AgAuCaO2 (C2/c)

This crystal was built from AgAuPbO2 (C2/c; itself a constructed crystal) by replacing Pb by Sn, then replacing Sn by Ca.

The geometry is from r2SCAN (VASP, 520 eV cutoff) under symmetry constraints. Single-point runs followed with the hybrid B1WC (VASP) and mBJ (VASP). Values from PBEsol (VASP) follow a separate relaxation.

Computing times, on virtual CPUs of a shared AMD EPYC server
Method | k-points | One run
r2SCAN (VASP) | 5×5×6 | not given
r2SCAN (GPAW) | 5×5×6 | 7.5 min on 8 CPUs
PBEsol (VASP) | 5×5×6 | not given
mBJ (VASP) | 5×5×6 | not given
TASK (GPAW) | 5×5×6 | 31 min on 8 CPUs
B1WC (VASP) | 3×3×3 | not given
One run is the wall time to compute the 10-atom cell from scratch, at fixed geometry with those k-points, plus any analysis of its bands, orbitals and charges, which differs between methods.

The B1WC k-mesh misses a band edge, which was reached by a step of 0.41 eV along the r2SCAN bands. B1WC is a global hybrid on the Wu-Cohen GGA, made for ferroelectric oxides.

The crystal is monoclinic (C2/c). Its primitive cell in extended XYZ format, in Å:
10
Lattice="4.3104 -4.1883 0.0512 4.3104 4.1883 0.0512 -4.2374 0 4.6926" pbc="T T T"
O 2.959 -0.599 3.475
O 1.425 0.599 1.32
O -0.694 -0.599 3.666
O 5.077 0.599 1.129
Ag 2.155 2.094 0.026
Ag 0.037 -2.094 2.372
Au 0 0 0
Au -2.119 0 2.346
Ca 3.251 -0.796 1.224
Ca 1.132 0.796 3.571

Ca has 4 O at 2.28 to 2.30 Å.

Band gap (eV): r2SCAN gives 1.62, B1WC gives 2.39, PBEsol gives 1.26, mBJ gives 2.02
Formation energy (eV/atom): r2SCAN gives −1.318, PBEsol gives −1.210
Volume per atom (Å³): r2SCAN gives 17.12, PBEsol gives 16.61
Harmonic-mean electron mass (m_e): r2SCAN gives 0.980, PBEsol gives 1.111, mBJ gives 0.871
Harmonic-mean hole mass (m_e): r2SCAN gives 0.87, PBEsol gives 0.73

In r2SCAN the gap is indirect. The hybrid HSE06 in the program VASP has no result, as it relaxes the crystal to another structure. The machine-learned potential SevenNet-0 has no result, as it relaxes the crystal to another structure.